Relaxed structures: amorphous SiO2/HfO2 with an oxide layer of 50% Ba and 50% Gd

Each slab has the added oxide between SiO2 below and HfO2 above. Learned potentials melted, quenched and relaxed it. DFT then relaxed only its middle, for up to 12 steps.

A slab (Ba4Gd4Hf24O106Si24), relaxed in r2SCAN:
162
Lattice="10.5 0 0 0 10.5 0 0 0 29" pbc="T T F"
O 7.487 4.775 5.038
O 4.785 4.361 5.147
O 6.222 2.207 5.31
O 2.153 3.563 5.507
O 9.976 4.324 5.472
O 9.567 6.902 5.503
Si 6.265 3.812 5.596
O 1.538 8.068 5.723
O 0.274 1.742 5.797
Si 8.825 5.439 5.801
O 9.984 9.557 5.892
O 6.051 10.086 5.87
O 8.296 1.01 5.964
Si 0.625 3.317 6.042
Si 3.409 4.463 6.03
O 2.889 5.972 6.052
O 4.306 8.141 6.127
Si 10.488 8.053 6.241
Si 6.728 1.001 6.294
Si 9.77 0.587 6.385
Si 2.859 7.511 6.492
Si 5.507 8.925 6.873
O 6.395 3.799 7.217
O 8.242 5.737 7.288
O 6.797 7.999 7.312
O 0.604 3.731 7.596
O 3.838 4.085 7.564
O 6.477 1.127 7.922
O 0.049 7.833 7.893
O 9.853 0.628 7.992
Si 7.15 6.618 8.105
O 2.609 7.785 8.076
Si 5.287 4.387 8.226
O 4.895 9.647 8.192
O 5.663 5.964 8.293
O 4.075 1.569 8.804
Si 5.293 0.541 8.9
O 1.642 0.972 8.85
Si 1.24 7.582 8.904
Si 1.002 4.314 9.147
Si 0.389 0.048 9.245
O 1.216 5.981 9.294
Si 2.728 1.906 9.632
Ba 8.384 2.715 9.649
O 2.369 3.503 9.558
O 7.687 6.947 9.57
O 5.479 3.694 9.653
O 0.996 9.034 9.707
O 10.451 3.82 10.232
O 5.805 0.391 10.411
O 10.056 0.575 10.506
O 7.115 4.99 11.114
O 2.741 1.503 11.167
Si 7.21 6.674 11.16
Si 5.809 4.008 11.258
O 5.759 7.219 11.551
O 6.529 2.588 11.682
O 7.937 0.48 11.858
Si 6.392 0.952 11.868
O 8.513 7.238 11.931
Si 9.541 0.361 12.088
O 4.531 4.377 12.101
Gd 1.408 2.89 12.423
O 9.984 9.383 12.536
Ba 3.329 9.902 12.641
O 10.128 1.641 12.852
O 5.511 0.573 13.107
Si 9.182 8.049 13.187
Gd 4.664 6.287 13.335
O 0.995 4.691 13.504
O 6.758 5.792 13.769
O 10.383 7.124 13.77
O 2.369 1.717 14.027
O 8.113 8.614 14.2
Si 0.914 6.034 14.413
O 2.401 6.789 14.436
O 4.612 8.363 14.434
O 2.291 9.806 15.062
Ba 5.555 2.448 15.2
Si 6.533 5.531 15.336
Si 2.251 0.904 15.428
O 4.91 5.232 15.381
Ba 9.691 3.169 15.539
Gd 6.533 8.928 15.599
Hf 3.1 8.116 15.815
O 0.477 5.589 15.898
O 7.417 4.34 16.028
O 7.214 0.559 16.08
O 3.589 1.225 16.317
O 0.928 1.275 16.278
O 7.016 6.79 16.266
O 4.62 7.621 16.997
O 2.167 7.248 17.443
O 9.332 6.917 17.751
O 9.227 9.911 17.828
O 9.231 1.874 17.854
O 5.76 1.976 17.889
O 9.444 4.452 17.864
O 2.382 4.7 17.9
Hf 7.736 5.695 17.885
O 5.715 9.861 17.86
O 2.314 10.027 17.933
Hf 0.55 5.925 17.976
Hf 0.346 0.55 18.112
Hf 7.52 0.715 18.059
O 5.705 4.891 18.058
Hf 4 5.989 18.088
Hf 4.145 0.658 18.196
O 7.083 7.287 19.057
O 0.752 2.178 19.273
O 3.808 2.224 19.381
Hf 9.297 3.234 19.433
Hf 5.79 3.378 19.409
Gd 9.175 8.383 19.378
Hf 2.228 8.591 19.425
Hf 2.264 3.517 19.52
O 0.729 7.311 19.498
O 3.974 7.405 19.532
Hf 5.714 8.614 19.476
O 7.508 2.204 19.616
O 7.625 4.678 19.796
O 0.519 4.687 19.879
O 4.006 4.726 19.93
O 0.582 9.941 19.869
O 7.364 9.925 19.858
O 4.031 9.973 19.909
O 5.77 3.547 21.548
O 9.264 3.549 21.547
O 2.267 3.551 21.549
O 5.765 8.799 21.547
O 2.272 8.8 21.554
O 9.266 8.798 21.55
O 2.267 0.828 21.746
O 5.765 0.827 21.746
O 9.267 0.825 21.744
O 2.268 6.079 21.744
O 5.768 6.076 21.742
O 9.268 6.077 21.744
Hf 0.517 4.965 22.032
Hf 4.017 4.964 22.03
Hf 7.516 4.964 22.031
Hf 0.517 10.215 22.035
Hf 4.016 10.213 22.035
Hf 7.515 10.214 22.032
Hf 2.267 2.301 23.134
Hf 5.766 2.301 23.135
Hf 9.266 2.302 23.132
Hf 2.269 7.55 23.136
Hf 5.768 7.551 23.132
Hf 9.267 7.551 23.135
O 0.514 3.597 23.505
O 4.018 3.596 23.506
O 7.517 3.598 23.508
O 0.516 8.846 23.51
O 4.02 8.845 23.512
O 7.514 8.847 23.507
O 0.516 1.156 23.559
O 4.015 1.154 23.561
O 7.517 1.155 23.557
O 0.518 6.405 23.558
O 4.019 6.403 23.557
O 7.518 6.405 23.556

A slab (Ba4Gd4Hf24O106Si24), relaxed in r2SCAN:
162
Lattice="10.5 0 0 0 10.5 0 0 0 30" pbc="T T F"
O 8.751 1.072 5.463
O 0.899 1.515 5.58
O 9.747 3.645 5.671
O 7.981 8.925 5.741
O 6.188 0.344 5.941
O 9.071 6.394 5.947
O 3.649 1.097 5.995
Si 9.928 2.061 6.051
Si 7.746 10.481 6.18
O 7.373 4.471 6.32
Si 8.949 4.845 6.452
Si 2.13 1.106 6.578
Si 8.864 7.868 6.622
O 10.311 8.581 6.701
Si 5.07 1.144 6.793
O 5.533 2.681 6.96
O 1.906 10.106 7.155
Si 6.373 3.944 7.47
O 9.815 1.931 7.68
O 2.064 2.247 7.712
O 8.029 0.079 7.786
O 5.334 5.141 7.811
Si 0.784 9.171 7.838
O 9.45 4.824 8.009
O 8.181 7.773 8.107
O 4.922 0.519 8.293
O 1.421 7.861 8.524
Si 9.256 0.728 8.619
O 7.304 3.575 8.764
O 10.433 10.126 8.85
O 3.167 4.187 8.96
Si 4.35 5.271 9.079
Si 2.384 2.801 9.175
O 3.718 6.763 9.159
Si 8.447 4.677 9.28
Si 7.746 7.607 9.652
Si 4.654 0.895 9.821
O 7.671 5.985 9.787
Si 2.419 7.576 9.766
O 3.161 1.565 9.943
O 6.233 8.173 9.913
O 8.827 1.306 10.054
O 5.611 2.113 10.159
O 1.152 2.978 10.215
O 5.211 4.702 10.424
O 9.455 4.371 10.486
O 2.62 8.97 10.469
O 1.615 6.516 10.718
O 8.73 8.316 10.696
O 4.873 10.223 10.908
Si 5.76 3.345 11.211
Si 5.492 8.721 11.243
Si 0.125 3.656 11.276
Ba 1.307 0.26 11.401
Si 8.467 1.818 11.589
O 7.365 3.042 11.606
O 4.424 7.601 11.784
O 9.925 2.445 12.095
Si 1.153 6.283 12.233
O 0.912 4.629 12.316
O 8.186 0.531 12.484
O 4.919 3.077 12.55
O 6.436 8.981 12.512
O 10.427 7.11 12.819
Gd 8.563 8.793 12.752
O 2.505 6.438 13.212
Si 3.925 7.319 13.292
O 0.686 9.937 13.75
Ba 5.654 0.747 13.779
O 2.626 1.341 13.922
O 4.959 6.248 14.024
Ba 3.273 3.85 14.14
O 3.746 8.621 14.195
O 7.381 7.481 14.633
Si 1.487 0.495 14.692
O 8.117 2.38 14.834
Si 6.219 6.423 15.083
O 0.32 1.59 15.191
Ba 0.438 7.861 15.232
O 6.759 4.94 15.425
Si 9.231 1.382 15.494
O 8.734 10.33 15.498
O 2.042 10.284 16.097
O 5.62 2.292 16.173
O 5.555 10.094 16.325
Hf 7.249 3.316 16.409
Gd 3.771 8.651 16.409
O 2.296 6.729 16.536
O 5.573 7.062 16.485
Gd 7.471 8.764 16.517
O 9.124 2.113 17.006
O 9.241 7.419 17.039
Hf 5.401 1.03 17.775
Gd 1.996 0.923 18.191
O 3.811 2.224 18.24
O 7.308 4.959 18.233
O 6.985 2.329 18.344
O 3.812 10.148 18.255
O 10.417 0.032 18.445
O 0.179 5.333 18.422
Hf 2.111 6.281 18.419
O 7.247 10.276 18.373
O 3.811 5.027 18.458
O 7.098 7.6 18.515
Hf 8.851 6.431 18.643
O 3.783 7.59 18.562
Hf 5.435 6.432 18.744
Hf 8.733 1.143 18.755
O 1.42 7.911 19.364
O 1.619 2.733 19.526
Hf 3.609 3.555 19.809
O 9.051 2.75 19.881
Hf 7.069 3.752 19.967
Hf 0.199 4.04 20.006
O 9.05 7.978 19.966
Hf 7.128 9.026 20.02
Hf 3.824 9.128 19.981
Hf 0.144 9.242 19.995
O 5.374 2.783 20.269
O 5.448 7.873 20.28
O 1.971 5.157 20.401
O 8.913 5.22 20.433
O 5.678 5.288 20.371
O 1.999 10.336 20.356
O 5.439 10.366 20.374
O 8.828 10.477 20.477
O 0.202 4.043 22.064
O 3.694 4.036 22.061
O 7.195 4.037 22.059
O 0.194 9.293 22.059
O 3.696 9.288 22.056
O 7.2 9.286 22.057
O 0.197 1.321 22.25
O 3.697 1.314 22.253
O 7.199 1.313 22.253
O 0.199 6.569 22.253
O 3.697 6.563 22.255
O 7.199 6.563 22.254
Hf 1.945 0.202 22.539
Hf 5.447 0.2 22.541
Hf 8.949 0.201 22.542
Hf 5.447 5.45 22.544
Hf 1.947 5.45 22.547
Hf 8.949 5.452 22.543
Hf 0.198 2.787 23.645
Hf 3.696 2.785 23.644
Hf 7.198 2.785 23.642
Hf 0.198 8.039 23.643
Hf 3.698 8.036 23.641
Hf 7.199 8.036 23.642
O 1.948 4.08 24.024
O 5.446 4.078 24.017
O 8.945 4.079 24.014
O 1.946 9.331 24.012
O 5.447 9.329 24.013
O 8.946 9.329 24.017
O 1.945 1.637 24.068
O 5.448 1.637 24.067
O 8.949 1.637 24.07
O 1.948 6.89 24.071
O 5.448 6.888 24.067
O 8.949 6.888 24.07

A slab (Ba4Gd4Hf24O106Si24), relaxed in r2SCAN:
162
Lattice="10.5 0 0 0 10.5 0 0 0 30" pbc="T T F"
O 8.5 3.417 5.187
O 6.526 1.433 5.705
Si 7.221 2.867 6.106
O 3.839 0.305 6.275
O 5.876 3.805 6.319
Si 9.366 3.855 6.576
Si 5.399 0.698 6.672
O 9.153 5.465 6.729
O 0.466 3.497 6.796
O 6.089 9.77 6.939
O 1.533 9.385 7.126
Si 2.679 0.043 7.423
O 3.312 3.668 7.42
O 8.234 2.994 7.459
O 7.688 7.738 7.517
Si 4.943 3.433 7.63
O 1.906 1.447 7.655
Si 1.785 3.06 7.721
Si 8.811 6.591 7.85
O 5.182 1.82 7.862
O 10.291 7.312 8.042
Si 6.584 8.789 8.107
Si 1.046 8.331 8.305
O 2.461 7.602 8.748
O 5.242 8.067 8.729
O 5.672 4.279 8.81
O 3.459 9.999 8.769
O 8.081 5.749 9.047
O 1.367 3.552 9.218
O 7.314 9.8 9.156
Si 3.756 8.474 9.301
O 0.505 9.265 9.519
Si 6.741 5.149 9.733
O 5.899 6.306 10.401
Si 1.812 3.714 10.788
O 3.892 7.996 10.843
O 8.733 8.569 10.777
Si 7.411 9.459 10.753
O 7.17 4.16 10.914
O 3.141 4.573 11.026
Si 0.784 9.67 11.074
Ba 4.918 2.366 11.312
O 10.291 0.387 11.447
O 9.541 6.298 11.473
Si 5.273 7.334 11.474
O 6.278 8.61 11.483
O 2.303 10.002 11.477
O 7.597 0.346 11.556
O 2.065 2.266 11.569
O 8.905 2.556 11.622
O 0.577 4.307 11.63
Si 9.372 7.794 12.026
Si 8.979 1.04 12.085
O 0.414 8.441 12.088
Si 7.863 3.611 12.29
O 4.687 0.098 12.55
Si 10.202 5.283 12.557
O 4.963 6.567 12.826
Si 3.216 10.099 12.862
O 6.647 3.05 13.143
Gd 2.975 5.585 13.146
O 8.839 4.591 13.179
Si 2.029 2.261 13.255
O 8.813 7.987 13.485
O 0.706 6.043 13.562
O 2.557 0.812 13.744
O 8.876 0.957 13.707
O 2.957 3.486 13.692
O 2.952 8.716 13.759
O 0.535 2.32 13.875
Gd 0.342 8.253 14.591
Ba 6.317 0.822 14.678
Si 10.118 1.289 14.763
O 0.229 10.369 15.144
O 3.291 6.519 15.213
Ba 6.693 5.369 15.341
Si 3.267 8.155 15.347
O 4.656 8.726 15.881
O 9.688 2.029 16.107
O 9.612 7.341 16.209
O 1.95 8.544 16.168
O 7.031 2.996 16.335
O 4.508 4.28 16.267
O 7.169 9.519 16.446
O 1.063 5.435 16.739
O 4.85 0.895 16.886
O 8.911 4.919 16.854
Hf 3.059 5.316 17.017
Si 10.117 6 17.083
Hf 8.624 2.936 17.514
Hf 8.291 8.363 17.5
Hf 5.255 9.66 17.54
Ba 1.346 0.2 17.744
Gd 5.282 2.859 17.775
O 7.206 6.83 17.944
O 3.759 6.602 18.215
O 9.934 6.66 18.591
O 7.202 1.768 18.651
O 9.591 9.416 18.671
O 3.634 9.613 18.713
O 9.838 1.599 18.85
O 3.264 4.105 18.808
O 9.667 4.064 19.034
O 6.815 4.229 18.975
O 6.836 9.432 18.972
Hf 8.252 5.605 19.317
Hf 8.37 0.412 19.534
O 4.936 2.225 20.12
Hf 3.474 5.943 20.097
O 2.08 7.371 20.292
O 1.476 2.094 20.385
O 8.167 7.183 20.534
Gd 10.394 8.17 20.515
Hf 10.146 2.922 20.556
O 4.829 7.389 20.563
Hf 3.284 9.002 20.587
Hf 3.139 3.068 20.652
Hf 6.688 3.106 20.656
Hf 6.567 8.405 20.736
O 8.39 1.926 20.961
O 1.887 4.704 21.045
O 1.498 9.805 21.026
O 8.359 4.53 21.118
O 4.84 4.615 21.098
O 8.393 9.723 21.135
O 5.079 9.859 21.161
O 3.24 3.38 22.728
O 6.736 3.383 22.731
O 10.242 3.387 22.727
O 3.241 8.631 22.719
O 6.741 8.635 22.724
O 10.24 8.637 22.727
O 3.242 0.658 22.922
O 6.743 0.663 22.916
O 10.242 0.663 22.914
O 3.24 5.905 22.915
O 6.742 5.91 22.918
O 10.239 5.914 22.925
Hf 1.488 4.795 23.21
Hf 4.99 4.791 23.209
Hf 8.491 4.797 23.212
Hf 1.491 10.045 23.206
Hf 4.992 10.045 23.206
Hf 8.492 10.046 23.206
Hf 3.241 2.129 24.312
Hf 6.742 2.128 24.312
Hf 10.242 2.13 24.308
Hf 3.242 7.379 24.303
Hf 6.742 7.381 24.307
Hf 10.242 7.384 24.312
O 1.49 0.98 24.735
O 4.994 0.982 24.733
O 8.492 0.981 24.734
O 1.487 3.422 24.684
O 4.987 3.424 24.688
O 8.493 3.422 24.682
O 1.493 6.233 24.736
O 4.991 6.232 24.73
O 8.489 6.234 24.741
O 1.493 8.674 24.678
O 4.99 8.674 24.677
O 8.491 8.676 24.68

A slab (Ba4Gd4Hf24O106Si24), relaxed in r2SCAN:
162
Lattice="10.5 0 0 0 10.5 0 0 0 29" pbc="T T F"
O 1.021 2.878 5.027
O 8.848 3.365 5.007
O 9.662 0.844 5.157
O 3.728 3.622 5.192
O 1.872 5.429 5.213
O 8.555 5.945 5.236
O 8.934 8.699 5.154
O 5.6 1.878 5.495
Si 10.038 2.383 5.546
O 6.349 4.383 5.488
Si 2.183 3.877 5.622
Si 7.954 4.515 5.753
O 3.03 7.819 5.841
Si 5.149 3.364 5.94
Si 8.817 10.15 5.889
Si 9.135 7.288 5.955
O 4.617 9.996 6.009
O 7.244 10.468 6.006
O 0.26 7.228 6.133
Si 1.817 6.752 6.169
Si 5.798 0.552 6.385
Si 4.233 8.568 6.676
O 5.679 7.827 6.871
O 10.024 2.492 7.174
O 2.139 3.711 7.243
O 8.223 7.359 7.314
O 8.171 4.303 7.368
O 9.385 9.998 7.39
O 4.959 3.397 7.568
O 2.187 6.271 7.68
O 5.723 0.973 7.967
Si 6.803 7.678 8.04
Si 9.48 3.697 8.116
O 0.044 4.913 8.219
O 3.749 8.803 8.19
O 1.15 9.013 8.187
Si 1.66 4.864 8.275
Si 5.006 2.253 8.707
Si 10.202 9.527 8.671
O 6.317 6.44 9.01
O 7.069 8.884 9.143
Si 2.464 8.833 9.154
O 3.48 2.123 9.297
O 9.343 3.14 9.623
O 9.551 8.296 9.554
O 10.227 0.263 9.704
O 2.367 4.577 9.673
O 5.927 2.725 9.945
O 2.477 7.527 10.145
O 2.51 10.102 10.161
Si 2.695 3.123 10.341
Si 8.151 8.543 10.347
Si 6.197 6.459 10.634
O 1.238 2.626 10.837
Si 10.115 3.038 11.088
O 4.958 7.403 11.121
O 7.553 7.263 11.159
Si 9.868 0.178 11.286
O 6.061 4.996 11.286
Si 5.535 3.433 11.359
O 8.508 9.724 11.43
O 3.847 3.481 11.452
Si 3.365 7.391 11.52
O 9.538 1.654 11.799
Si 2.286 10.161 11.782
O 9.86 4.274 12.014
O 0.653 10.024 12.064
O 3.041 8.794 12.329
O 3.033 0.846 12.493
O 3.024 6.219 12.516
O 5.916 2.63 12.657
Ba 0.49 6.045 13.279
Ba 5.397 9.88 13.398
Gd 3.839 2.542 13.773
O 2.235 4.133 14.162
Gd 4.003 5.861 14.571
O 5.161 7.715 14.722
O 4.695 1.008 15.046
O 5.027 4.026 15.039
Ba 7.789 4.354 15.141
O 0.037 7.506 15.412
Si 1.73 4.211 15.729
O 0.182 4.724 15.758
O 2.47 5.691 16.17
O 2.268 2.85 16.429
Ba 10.058 9.871 16.429
O 7.215 6.267 16.724
Gd 5.072 2.289 16.79
Gd 5.918 8.022 16.757
O 7.158 2.946 16.953
Hf 0.728 6.622 16.952
O 7.552 9.43 16.994
O 1.552 8.389 17.536
O 9.684 7.261 18.217
O 4.216 8.573 18.239
O 1.126 0.861 18.297
O 4.069 3.715 18.274
O 3.655 0.982 18.398
O 1.222 4.482 18.39
O 6.283 1.068 18.503
O 9.021 4.387 18.529
O 8.873 0.975 18.56
Hf 2.241 2.738 18.571
Hf 7.906 6.119 18.588
Hf 2.465 9.765 18.693
Hf 7.593 2.841 18.926
Hf 7.478 9.964 18.927
O 6.707 7.771 19.043
O 6.548 4.783 19.166
Hf 10.29 0.919 19.99
Hf 4.809 4.333 20.018
Hf 10.442 4.48 19.995
Hf 4.947 8.1 20.05
O 0.903 9.543 20.015
Hf 4.905 1.04 20.067
O 0.881 2.645 20.134
Hf 10.345 7.785 20.134
O 6.079 2.679 20.337
O 0.959 6.245 20.293
O 4.145 6.24 20.374
O 8.877 9.622 20.401
O 6.054 9.852 20.355
O 3.499 2.677 20.504
O 8.902 2.654 20.514
O 8.834 6.265 20.498
O 3.533 9.688 20.479
O 10.009 0.947 22.138
O 10.01 4.442 22.142
O 10.01 7.948 22.14
O 4.762 0.95 22.157
O 4.76 4.448 22.157
O 4.763 7.944 22.156
O 2.234 0.946 22.345
O 7.481 0.943 22.341
O 2.236 4.442 22.347
O 7.481 4.445 22.335
O 2.236 7.947 22.346
O 7.481 7.943 22.332
Hf 3.352 2.694 22.643
Hf 8.598 2.695 22.62
Hf 3.353 6.196 22.64
Hf 8.6 6.194 22.619
Hf 3.35 9.697 22.639
Hf 8.598 9.693 22.619
Hf 0.757 0.944 23.728
Hf 6.017 0.942 23.739
Hf 0.761 4.441 23.73
Hf 6.017 4.444 23.736
Hf 0.761 7.945 23.727
Hf 6.019 7.941 23.734
O 4.723 2.698 24.116
O 9.967 2.693 24.095
O 4.721 6.195 24.116
O 9.968 6.195 24.094
O 4.721 9.697 24.111
O 9.965 9.7 24.093
O 1.909 2.691 24.164
O 7.165 2.695 24.152
O 1.908 6.194 24.156
O 7.166 6.194 24.15
O 1.907 9.694 24.16
O 7.165 9.688 24.153

A slab (Ba4Gd4Hf24O106Si24), relaxed in r2SCAN:
162
Lattice="10.5 0 0 0 10.5 0 0 0 30" pbc="T T F"
O 0.058 4.29 5.419
O 0.013 8.662 5.411
O 9.067 2.102 5.527
O 8.322 10.027 5.49
O 1.52 6.485 5.662
O 8.272 7.332 5.685
O 6.614 1.457 5.808
O 2.605 4.09 5.784
O 2.578 8.879 5.75
O 8.034 4.657 5.881
Si 9.26 3.594 6.088
Si 1.286 8.006 6.139
Si 9.034 8.709 6.06
Si 8.101 0.973 6.163
Si 1.323 4.971 6.158
O 4.821 10.1 6.174
O 4.25 2.17 6.268
O 4.728 7.453 6.305
O 4.949 4.838 6.606
Si 3.943 8.838 6.601
Si 5.319 1.043 6.664
Si 3.852 3.66 6.696
Si 8.076 6.075 6.688
Si 5.199 6.271 7.311
O 6.773 6.34 7.572
O 9.481 3.463 7.705
O 9.126 8.83 7.685
O 8.233 0.871 7.786
O 1.112 4.947 7.787
O 9.29 6.03 7.77
O 1.049 8.034 7.752
O 3.565 8.89 8.18
O 5.707 0.946 8.254
O 3.523 3.583 8.256
Si 10.117 4.784 8.409
Si 10.39 8.672 8.687
O 4.507 6.543 8.758
Si 7.152 0.854 9.005
O 1.491 1.993 9.033
Si 3.802 7.849 9.409
O 0.382 10.075 9.436
Si 2.73 3.026 9.553
O 10.118 7.619 9.9
Si 0.547 1.122 10.018
O 7.16 2.179 9.989
O 9.851 4.92 9.969
O 7.497 10.095 9.981
O 1.95 4.369 10.124
O 2.506 7.152 10.126
O 9.619 1.822 10.238
O 4.606 8.701 10.511
O 3.748 2.456 10.594
Si 2.206 5.716 10.938
Si 9.828 6.291 10.87
Si 8.332 2.167 11.15
O 1.125 1.057 11.557
Si 7.859 9.839 11.581
Ba 5.479 3.796 11.684
O 0.8 6.173 11.704
O 8.601 6.38 11.825
O 3.386 5.458 11.977
Ba 1.312 8.9 12.035
Si 4.943 9.069 12.08
O 9.201 9.152 12.056
O 7.965 0.894 12.17
O 8.271 3.359 12.174
O 6.577 9.034 12.213
O 4.477 0.087 12.421
O 4.048 8.113 12.978
Si 1.317 1.422 13.184
O 2.839 1.916 13.361
Si 4.192 1.069 13.691
O 5.338 2.203 13.824
O 1.037 0.033 13.928
O 0.442 2.623 13.874
Gd 3.375 6.3 13.979
Ba 8.58 7.507 13.953
Gd 8.624 2.381 14.237
O 5.421 5.583 14.616
O 6.308 8.214 14.988
O 3.98 0.34 15.13
O 2.951 4.405 15.199
O 1.76 7.182 15.221
O 7.168 3.546 15.276
O 9.601 4.29 15.493
Hf 1.054 3.853 15.585
Si 5.815 6.812 15.594
Gd 5.022 3.362 15.731
O 8.974 0.737 15.82
O 4.406 7.241 16.347
O 7.12 6.32 16.499
Gd 5.287 9.709 16.505
Ba 1.245 10.499 16.476
O 1.406 2.55 16.949
Hf 8.095 4.337 16.869
Hf 2.472 6.744 17.006
O 6.213 1.221 17.062
O 1.226 5.163 17.213
O 7.382 9.164 17.516
Hf 8.112 0.582 17.566
O 6.204 3.946 17.628
O 8.723 2.684 17.843
O 1.961 8.252 18.131
O 3.838 2.555 18.219
O 3.547 5.395 18.218
O 8.781 5.641 18.336
Hf 7.537 7.317 18.291
Hf 2.236 3.801 18.481
O 4.375 9.61 18.468
Hf 5.751 2.442 18.795
O 9.763 0.202 18.85
O 6.007 6.792 19.303
O 0.351 3.877 19.444
O 9.119 7.832 19.392
O 7.324 1.34 19.537
Hf 9.351 2.485 19.735
Hf 3.204 8.855 19.751
Hf 4.636 5.501 19.968
Hf 9.932 5.832 20.054
Hf 10.351 9.202 20.146
O 1.708 10.174 20.219
O 5.766 3.786 20.291
O 2.947 4.185 20.387
O 0.802 7.399 20.5
O 8.508 4.062 20.629
O 3.45 7.045 20.721
O 9.033 1.394 21.419
O 3.938 9.736 21.533
O 1.014 2.029 21.567
O 0.678 5.256 21.732
O 8.972 6.361 21.759
O 9.144 9.191 21.815
O 5.555 5.575 21.875
O 6.459 8.949 21.957
Hf 2.062 3.744 22.121
Hf 7.046 4.056 22.142
Hf 7.488 0.295 22.224
Hf 2.348 0.398 22.157
O 6.352 2.134 22.297
Hf 1.954 7.005 22.378
O 1.496 8.974 22.493
O 3.375 2.294 22.648
Hf 7.626 7.478 22.904
Hf 10.046 1.98 23.067
O 2.99 5.2 23.127
O 8.68 3.475 23.189
Hf 9.835 5.287 23.284
Hf 4.834 9.114 23.36
Hf 10.219 9.258 23.526
O 7.556 5.551 23.59
O 3.538 7.528 23.586
O 8.868 0.436 23.732
O 0.867 0.53 23.677
Hf 4.961 1.885 23.73
O 0.642 3.668 23.71
Hf 4.844 5.788 23.69
O 0.418 6.947 23.77
O 3.639 0.177 23.89
O 6.152 0.195 23.85
O 5.923 7.501 24.123
O 5.292 3.835 24.205
O 8.685 8.236 24.297

A slab (Ba4Gd4Hf24O106Si24), relaxed in r2SCAN:
162
Lattice="10.5 0 0 0 10.5 0 0 0 29" pbc="T T F"
O 4.976 3.59 5.072
O 7.311 4.863 5.123
O 5.118 6.359 5.132
O 6.064 8.851 5.184
O 5.819 0.955 5.273
O 8.28 0.032 5.404
O 8.697 2.614 5.378
O 0.345 1.408 5.45
O 3.318 1.573 5.55
Si 5.746 4.946 5.588
Si 4.845 2.131 5.823
O 3.46 8.271 5.787
Si 6.719 10.214 5.808
Si 8.514 4.124 5.935
O 9.864 5.05 5.881
Si 5.002 7.804 5.861
Si 9.296 1.217 5.954
Si 1.825 1.175 6.128
O 1.703 10.051 6.133
O 1.164 7.209 6.339
Si 2.095 8.552 6.614
Si 0.31 5.913 6.913
O 5.679 4.941 7.221
O 5.481 2.404 7.334
O 1.847 2.175 7.416
O 7.958 3.794 7.432
O 6.62 9.999 7.446
O 5.318 7.782 7.461
O 9.252 0.925 7.583
O 1.253 4.799 7.645
Si 6.4 3.652 7.905
O 9.771 6.56 7.938
O 2.117 8.838 8.212
Si 1.799 3.466 8.394
Si 5.643 9.071 8.395
O 8.858 8.914 8.612
O 4.357 10.012 8.713
Si 8.844 0.024 8.844
O 3.142 3.884 9.18
Si 9.407 7.494 9.231
Si 2.944 9.603 9.377
O 6.336 3.775 9.517
O 7.551 0.712 9.566
O 0.785 2.831 9.577
O 2.175 0.479 9.786
O 6.329 8.625 9.771
O 10.106 0.129 9.892
O 8.173 6.756 9.987
O 0.103 7.542 10.374
O 5.692 6.224 10.468
Si 1.388 1.64 10.576
O 3.299 8.623 10.591
Si 6.819 7.391 10.722
Si 2.969 4.088 10.816
Si 5.894 4.677 10.801
Si 7.259 0.787 11.178
O 2.538 2.546 11.333
O 1.915 5.113 11.32
O 4.503 4.049 11.4
Si 9.949 10.477 11.515
Ba 9.925 4.52 11.565
O 7.759 2.266 11.652
O 5.874 0.359 11.815
O 0.338 1.339 11.826
O 8.392 10.281 11.767
O 6.987 4.587 12.003
Si 0.461 7.683 12.027
O 7.124 7.759 12.223
Si 3.243 8.836 12.229
O 0.106 9.268 12.305
O 2.81 10.383 12.41
Gd 4.168 1.621 12.6
O 2.012 7.754 12.568
Si 7.279 3.224 12.901
O 10.194 6.614 12.91
O 4.437 8.509 13.218
O 5.967 2.679 13.611
Gd 6.563 9.222 13.776
O 8.502 3.515 13.896
O 8.169 0.134 14.33
O 3.419 1.883 14.522
Ba 1.469 0.015 14.641
Ba 2.253 6.373 15.087
Ba 8.461 5.977 15.414
Gd 8.445 1.765 15.519
Gd 5.003 2.823 15.698
O 6.404 8.16 15.738
O 0.412 4.944 15.972
O 0.002 1.271 16.121
O 1.155 8.423 16.074
O 6.209 4.671 16.188
O 6.332 1.218 16.305
Hf 5.839 8.195 17.576
O 1.798 3.041 17.77
O 1.888 6.397 17.776
O 4.574 6.503 17.773
O 9.781 6.519 17.804
O 4.621 9.937 17.803
O 4.525 3.003 17.861
O 9.675 3.067 17.877
Hf 0.65 4.736 17.907
Hf 0.63 8.081 17.881
Hf 0.508 1.489 17.998
O 6.973 2.94 18.116
O 10.262 9.976 18.072
Hf 5.968 4.809 18.185
O 7.105 6.713 18.194
Hf 6.055 1.05 18.291
O 7.184 9.613 18.32
O 2.225 0.995 19.097
O 2.141 8.416 19.214
Hf 3.199 2.978 19.325
Hf 3.286 6.462 19.327
Hf 3.464 9.917 19.442
Hf 8.795 10.065 19.441
Hf 8.449 3.011 19.466
O 2.17 4.718 19.549
Hf 8.637 6.349 19.459
O 7.517 1.165 19.686
O 7.4 4.754 19.692
O 4.648 4.766 19.828
O 9.93 4.77 19.823
O 4.685 1.208 19.872
O 9.973 1.322 19.852
O 4.669 8.196 19.884
O 9.613 8.186 19.863
O 3.496 2.982 21.524
O 8.747 2.978 21.524
O 3.499 6.474 21.519
O 8.746 6.479 21.519
O 3.496 9.991 21.517
O 8.745 9.99 21.515
O 0.772 2.98 21.723
O 6.022 2.976 21.713
O 0.769 6.477 21.716
O 6.02 6.473 21.72
O 0.769 9.981 21.713
O 6.019 9.976 21.716
Hf 4.903 1.227 22.005
Hf 10.153 1.23 22.008
Hf 4.904 4.723 22.01
Hf 10.155 4.726 22.011
Hf 4.909 8.225 22.006
Hf 10.156 8.23 22.003
Hf 2.24 2.978 23.11
Hf 7.487 2.974 23.106
Hf 2.241 6.477 23.102
Hf 7.492 6.473 23.105
Hf 2.24 9.981 23.1
Hf 7.492 9.978 23.102
O 1.087 1.227 23.534
O 3.53 1.23 23.479
O 6.336 1.227 23.531
O 8.778 1.226 23.48
O 1.091 4.731 23.537
O 3.531 4.728 23.483
O 6.339 4.722 23.535
O 8.779 4.729 23.479
O 1.094 8.229 23.525
O 3.533 8.23 23.472
O 6.345 8.225 23.531
O 8.784 8.231 23.472
